Relaxed point defects in Ti8N5 (P-4m2)

Each is one defect in a periodic cell, named by the atoms that it adds and removes. Nearby atoms may have rearranged, and its site needn't be the most stable one. Unless it was free, the lattice is the bulk crystal's, which may come from another functional.

One interstitial He atom (HeN10Ti16), relaxed in r2SCAN with the lattice free:
27
Lattice="-4.1964 -4.1917 -0.0047 0.0001 8.3832 0.0093 0.0003 20.9485 -8.616" pbc="T T T"
Ti -0.072 23.049 -8.528
Ti -0.079 27.241 -8.523
Ti -0.134 16.743 -6.608
Ti -0.017 20.935 -6.603
Ti -2.174 14.577 -6.45
He -2.173 17.527 -6.479
N -0.087 18.835 -6.513
Ti -2.173 19.277 -6.452
N -0.064 23.027 -6.509
Ti -0.078 14.689 -4.476
Ti -0.072 18.881 -4.472
N -2.173 10.467 -4.372
N -2.174 14.64 -4.352
Ti -2.174 8.355 -4.191
Ti -2.173 12.569 -4.193
Ti -2.172 10.469 -2.252
N -2.174 4.187 -2.188
Ti -2.176 6.278 -2.249
N -2.174 8.376 -2.185
Ti -0.077 8.367 -2.113
Ti -0.075 12.563 -2.108
Ti -2.174 -0.001 -0.182
Ti -2.174 4.146 -0.228
N -2.174 -2.103 -0.024
N -2.173 2.061 -0.047
N -0.096 4.197 -0.047
N -0.055 8.388 -0.042
